Relaxed surfaces of CsNiGe4As6Te18 (P-3m1)

Miller indices refer to the conventional cell with roughly a = 11.8 Å, c = 9.4 Å. A slab's termination, or an adsorbate's site, needn't be the most stable one. Unless it was free, the lattice is the bulk crystal's, which may come from another functional.

A (0001) slab (24 As, 4 Cs, 16 Ge, 4 Ni and 72 Te atoms), relaxed in r2SCAN+rVV10:
120
Lattice="11.9547 0 0 0 20.7062 0 0 0 34.0952" pbc="T T F"
Cs 0 20.652 7.946
Te 5.977 0.982 10.597
Te 3.85 4.672 10.581
Te 8.105 4.672 10.581
Te 0 11.346 10.591
Te 2.128 15.026 10.61
Te 9.827 15.026 10.61
Te 0 4.44 10.692
Te 2.143 8.146 10.656
Te 9.812 8.146 10.656
Te 5.977 14.759 10.67
Te 3.838 18.472 10.704
Te 8.117 18.472 10.704
Te 1.838 1.047 11.033
Te 10.117 1.047 11.033
Te 5.977 8.255 10.998
Te 4.159 11.404 11.012
Te 7.796 11.404 11.012
Te 0 18.564 11.052
Ge 5.977 3.445 11.309
Ge 0 13.796 11.33
Ge 0 6.92 11.439
Ge 5.977 17.223 11.455
As 4.016 6.925 12.513
As 7.939 6.925 12.513
Ni 5.977 10.347 12.542
As 2.017 10.359 12.531
As 9.937 10.359 12.531
As 3.991 13.75 12.539
As 7.964 13.75 12.539
Ni 0 20.698 12.548
As 1.994 3.459 12.566
As 9.961 3.459 12.566
As 1.997 17.238 12.59
As 9.958 17.238 12.59
As 3.979 20.699 12.568
As 7.976 20.699 12.568
Ge 5.977 3.456 13.716
Ge 0 13.784 13.737
Ge 0 6.9 13.845
Ge 5.977 17.243 13.862
Te 0 2.135 14.045
Te 4.127 9.276 14.033
Te 7.828 9.276 14.033
Te 5.977 12.473 14.048
Te 1.846 19.637 14.06
Te 10.109 19.637 14.06
Te 5.977 5.943 14.439
Te 3.83 2.211 14.46
Te 8.125 2.211 14.46
Te 2.138 5.649 14.514
Te 9.817 5.649 14.514
Te 0 9.364 14.532
Te 2.156 12.544 14.461
Te 9.798 12.544 14.461
Te 0 16.267 14.48
Te 5.977 19.725 14.53
Te 3.834 16.022 14.557
Te 8.12 16.022 14.557
Cs 5.977 10.322 17.038
Cs 0 0.032 17.057
Te 2.143 15.037 19.538
Te 9.812 15.037 19.538
Te 5.977 0.989 19.563
Te 3.839 4.704 19.582
Te 8.116 4.704 19.582
Te 2.147 8.142 19.635
Te 9.807 8.142 19.635
Te 0 11.335 19.565
Te 5.977 14.792 19.615
Te 3.821 18.515 19.634
Te 8.134 18.515 19.634
Te 0 4.41 19.657
Te 4.131 11.422 20.035
Te 7.823 11.422 20.035
Te 0 18.587 20.048
Te 1.851 1.077 20.062
Te 10.104 1.077 20.062
Te 5.977 8.219 20.05
Ge 5.977 3.453 20.25
Ge 0 13.816 20.234
Ge 0 6.897 20.379
Ge 5.977 17.276 20.358
As 3.984 6.895 21.53
As 7.971 6.895 21.53
As 1.999 10.36 21.527
Ni 5.977 10.361 21.547
As 9.956 10.36 21.527
As 3.98 13.821 21.505
As 7.974 13.821 21.505
Ni 0 0.006 21.553
As 1.961 3.428 21.582
As 9.994 3.428 21.582
As 1.987 17.309 21.557
As 9.968 17.309 21.557
As 3.96 20.7 21.565
As 7.995 20.7 21.565
Ge 0 13.836 22.64
Ge 5.977 3.433 22.656
Ge 0 6.908 22.786
Ge 5.977 17.263 22.765
Te 5.977 12.495 23.043
Te 0 2.098 23.097
Te 4.14 9.306 23.062
Te 7.815 9.306 23.062
Te 1.818 19.655 23.083
Te 10.136 19.655 23.083
Te 3.835 2.207 23.439
Te 8.12 2.207 23.439
Te 5.977 5.913 23.403
Te 2.14 12.587 23.391
Te 9.815 12.587 23.391
Te 0 16.3 23.426
Te 2.127 5.681 23.514
Te 9.827 5.681 23.514
Te 0 9.371 23.498
Te 3.849 16.033 23.485
Te 8.106 16.033 23.485
Te 5.977 19.714 23.505
Cs 5.977 10.407 26.15

A (10-11) slab (24 As, 4 Cs, 16 Ge, 4 Ni and 72 Te atoms), relaxed in r2SCAN+rVV10 with the first 50 atoms held:
120
Lattice="14.8786 0 0 5.2732 21.8952 0 0 0 29.9207" pbc="T T F"
Ni 5.273 2.313 12.753
Te 15.942 4.654 12.752
As 3.67 5.969 12.753
Te 6.402 6.996 12.754
Te 14.22 8.578 12.752
As 16.953 9.606 12.753
Te 4.68 10.92 12.754
Ni 15.349 13.261 12.753
Te 11.139 15.602 12.752
As 13.745 16.916 12.753
Te 16.478 17.944 12.754
Te 9.418 19.526 12.752
As 12.15 20.553 12.753
Te 14.756 21.868 12.754
Te 2.893 1.269 13.024
Te 12.968 12.217 13.024
Ge 14.677 6.439 14.139
Ge 9.874 17.386 14.139
Te 6.157 0.666 14.58
Te 4.66 4.079 14.58
Te 16.233 11.614 14.58
Te 14.735 15.026 14.58
Te 14.159 2.013 14.92
Te 3.374 8.007 14.915
Te 11.069 9.055 14.92
Te 9.356 12.96 14.92
Te 13.45 18.955 14.915
Te 6.267 20.003 14.92
As 2.066 3.086 15
As 13.745 10.378 15
As 12.142 14.033 15
As 8.943 21.326 15
Te 12.499 5.483 15.164
Te 7.696 16.431 15.164
Ge 16.114 7.069 15.973
Ge 11.311 18.017 15.973
Cs 7.91 3.47 16.118
Cs 17.986 14.418 16.118
Ge 9.781 10.818 16.263
Ge 19.857 21.766 16.263
Te 3.321 1.457 17.072
Te 13.396 12.404 17.072
As 13.753 3.854 17.236
As 12.15 7.51 17.236
As 8.951 14.802 17.236
As 7.347 18.457 17.236
Te 1.661 4.927 17.316
Te 14.826 8.833 17.316
Te 11.737 15.875 17.316
Te 10.023 19.78 17.316
Te 5.827 6.589 8.201
Te 4.38 10.62 8.208
Te 15.903 17.537 8.201
Te 14.456 21.567 8.208
Te 7.547 3.31 8.477
Te 17.623 14.257 8.477
As 11.643 0.668 8.622
Ge 10.055 4.438 8.634
As 6.84 11.616 8.622
Ge 5.252 15.386 8.634
Ge 4.617 8.382 9.538
Ge 14.692 19.33 9.538
Te 8.076 9.856 10.125
Te 18.152 20.803 10.125
Cs 15.22 2.002 10.214
Cs 10.418 12.95 10.214
Te 11.195 2.597 10.346
Te 6.392 13.545 10.346
As 6.799 5.183 10.39
As 16.875 16.13 10.39
As 8.337 1.591 10.549
As 3.534 12.539 10.549
Te 2.393 7.631 10.588
Te 12.469 18.578 10.588
Te 9.509 5.864 10.823
Te 4.706 16.812 10.823
Te 5.829 0.594 10.902
Te 4.242 3.841 10.936
Te 15.905 11.541 10.902
Te 14.317 14.789 10.936
Ge 5.941 9.126 11.411
Ge 16.017 20.074 11.411
Te 7.687 3.366 12.472
Te 17.763 14.314 12.472
Te 7.604 9.751 17.207
Te 17.68 20.699 17.207
Te 11.183 2.847 17.478
Te 9.701 6.22 17.49
Te 6.38 13.795 17.478
Te 4.898 17.168 17.49
Ge 1.153 0.422 18.106
Ge 11.229 11.369 18.106
Te 12.932 5.686 19.226
Te 6.066 7.168 19.196
Te 8.129 16.633 19.226
Te 16.142 18.115 19.196
As 12.177 0.899 19.306
Ni 10.623 4.585 19.319
As 8.575 8.143 19.258
As 7.374 11.847 19.306
Ni 5.82 15.532 19.319
As 18.651 19.091 19.258
Te 9.356 0.111 19.435
Te 4.553 11.058 19.435
Te 14.713 2.195 19.473
Te 11.608 9.238 19.469
Te 9.911 13.142 19.473
Te 6.805 20.185 19.469
Te 8.233 3.915 20.169
Te 18.309 14.862 20.169
Te 11.609 2.949 21.12
Ge 5.432 8.941 21.142
Te 6.807 13.896 21.12
Ge 15.508 19.888 21.142
Te 9.628 6.002 21.218
Te 4.825 16.95 21.218
Te 7.905 9.99 21.414
Te 17.981 20.937 21.414
As 9.273 1.761 21.453
As 4.471 12.708 21.453

A (0001) slab (12 As, 2 Cs, 8 Ge, 2 Ni and 36 Te atoms), relaxed in r2SCAN+rVV10 with the first 19 atoms held:
60
Lattice="11.9547 0 0 -5.9774 10.3531 0 0 0 31.6657" pbc="T T F"
Cs 0 0 14.618
Te 5.977 0.989 17.048
Te 3.845 4.682 17.048
Te 8.11 4.682 17.048
Te 0 4.428 17.151
Te -2.143 8.139 17.151
Te 2.143 8.139 17.151
Te 1.863 1.076 17.563
Te 10.091 1.076 17.563
Te 5.977 8.202 17.563
Ge 5.977 3.451 17.762
Ge 0 6.902 17.918
Ni 0 0 19.047
As 3.992 0 19.047
As 7.963 0 19.047
As -1.996 3.457 19.047
As 1.996 3.457 19.047
As -3.982 6.896 19.047
As 3.982 6.896 19.047
Te 5.977 0.994 8.191
Te 3.849 4.68 8.191
Te 8.105 4.68 8.191
Te 0 4.431 8.269
Te -2.14 8.138 8.269
Te 2.14 8.138 8.269
Te 1.811 1.045 8.596
Te 10.144 1.045 8.596
Te 5.977 8.262 8.596
Ge 5.977 3.451 8.919
Ge 0 6.902 9.053
Ni 0 0 10.139
As 3.956 0.011 10.12
As 7.999 0.011 10.12
As 1.987 3.421 10.12
As 9.968 3.421 10.12
As 4.008 6.922 10.12
As 7.946 6.922 10.12
Ge 5.977 3.451 11.329
Ge 0 6.902 11.464
Te 0 2.136 11.633
Te -4.128 9.285 11.633
Te 4.128 9.285 11.633
Te 3.82 2.206 12.045
Te 8.134 2.206 12.045
Te 5.977 5.942 12.045
Te -2.147 5.663 12.112
Te 2.147 5.663 12.112
Te 0 9.381 12.112
Ge 5.977 3.451 20.167
Ge 0 6.902 20.321
Te 0 2.132 20.555
Te -4.131 9.287 20.555
Te 4.131 9.287 20.555
Te 3.839 2.217 20.935
Te 8.115 2.217 20.935
Te 5.977 5.92 20.935
Te -2.128 5.674 21.043
Te 2.128 5.674 21.043
Te 0 9.359 21.043
Cs 0 0 23.593
